Relaxed surfaces of CaGe4O9 (P321)

Miller indices refer to the conventional cell with roughly a = 11.2 Å, c = 4.7 Å. A slab's termination, or an adsorbate's site, needn't be the most stable one. Unless it was free, the lattice is the bulk crystal's, which may come from another functional.

A (10-10) slab (9 Ca, 36 Ge and 81 O atoms), relaxed in r2SCAN:
126
Lattice="4.7819 0 0 0 11.1444 0 0 0 44.0828" pbc="T T F"
O 1.478 6.202 7.096
O 2.096 9.168 7.815
Ge 2.362 7.513 7.904
O 3.866 4.434 7.968
O 4.034 7.162 8.325
Ge 0.333 5.674 8.359
O 1.519 0.695 9.146
Ca 0.39 9.983 9.112
O 1.262 4.427 9.347
Ge 2.965 4.085 9.421
O 1.46 7.065 9.517
Ge 2.339 1.148 10.541
O 3.236 2.721 10.475
O 3.686 5.373 10.5
Ge 2.491 6.606 10.855
O 3.663 11.127 10.88
O 3.167 8.05 11.535
O 1.062 9.915 11.529
O 1.163 1.46 11.895
O 1.506 5.849 12.098
Ge 4.749 0.06 12.372
Ge 2.288 9.215 12.572
Ca 4.768 3.407 12.784
O 3.662 1.454 13.072
O 3.659 9.973 13.364
Ge 1.843 6.471 13.712
O 1.396 8.189 13.792
O 1.167 10.938 13.913
Ge 2.354 1.084 14.177
O 3.493 6.545 14.211
O 0.942 5.133 14.445
O 1.294 2.446 14.617
O 3.376 3.94 14.753
Ge 4.172 5.421 15.512
Ca 0.098 9.499 15.503
O 3.367 0.621 15.587
Ge 1.852 3.77 15.766
O 0.131 6.937 16.308
O 2.668 5.386 16.602
O 0.364 4.355 16.719
Ge 2.765 1.092 17.172
O 2.227 2.759 17.244
O 1.473 11.042 17.249
Ge 1.492 6.497 17.301
O 2.211 8.099 17.265
O 4.165 9.748 17.831
O 4.076 1.231 18.336
Ge 2.863 8.935 18.663
Ge 0.459 10.952 18.792
Ca 0.342 3.37 18.948
O 1.395 5.878 18.939
O 1.499 1.168 19.572
O 1.578 9.689 19.568
O 3.409 7.788 19.899
Ge 2.417 6.368 20.323
O 4.175 10.679 20.296
O 3.668 5.15 20.534
Ge 2.864 0.674 20.57
O 3.416 2.303 21.003
O 1.155 4.155 21.103
O 1.146 6.801 21.48
Ge 2.391 3.322 22.041
Ge 0 5.358 22.041
Ca 0 8.987 22.041
O 2.391 10.972 22.041
O 3.636 6.801 22.603
O 3.627 4.155 22.98
O 1.366 2.303 23.08
Ge 1.918 0.674 23.513
O 1.113 5.15 23.549
Ge 2.365 6.368 23.759
O 0.607 10.679 23.786
O 1.373 7.788 24.183
O 3.283 1.168 24.511
O 3.204 9.689 24.515
Ca 4.44 3.37 25.135
O 3.386 5.878 25.144
Ge 4.323 10.952 25.291
Ge 1.918 8.935 25.42
O 0.706 1.231 25.747
O 0.617 9.748 26.252
O 2.555 2.759 26.839
Ge 3.29 6.497 26.782
O 2.571 8.099 26.818
O 3.309 11.042 26.834
Ge 2.017 1.092 26.911
O 4.418 4.355 27.364
O 2.114 5.386 27.481
O 4.651 6.937 27.774
Ge 2.93 3.77 28.317
O 1.415 0.621 28.496
Ge 0.61 5.421 28.571
Ca 4.684 9.499 28.58
O 1.405 3.94 29.33
O 3.488 2.446 29.466
O 3.84 5.133 29.638
Ge 2.428 1.084 29.905
O 1.289 6.545 29.872
O 3.615 10.938 30.17
O 3.386 8.189 30.29
Ge 2.939 6.471 30.371
O 1.123 9.973 30.719
O 1.119 1.454 31.011
Ca 0.014 3.407 31.299
Ge 2.494 9.215 31.511
Ge 0.033 0.06 31.711
O 3.276 5.849 31.985
O 3.619 1.46 32.187
O 1.615 8.05 32.548
O 3.72 9.915 32.554
Ge 2.291 6.606 33.228
O 1.119 11.127 33.203
Ge 2.443 1.148 33.541
O 1.546 2.721 33.608
O 1.096 5.373 33.582
O 3.322 7.065 34.565
Ge 1.817 4.085 34.661
O 3.52 4.427 34.735
O 3.263 0.695 34.937
Ca 4.392 9.983 34.97
Ge 4.448 5.674 35.724
O 0.748 7.162 35.757
O 0.916 4.434 36.115
Ge 2.42 7.513 36.179
O 2.686 9.168 36.268
O 3.304 6.202 36.987
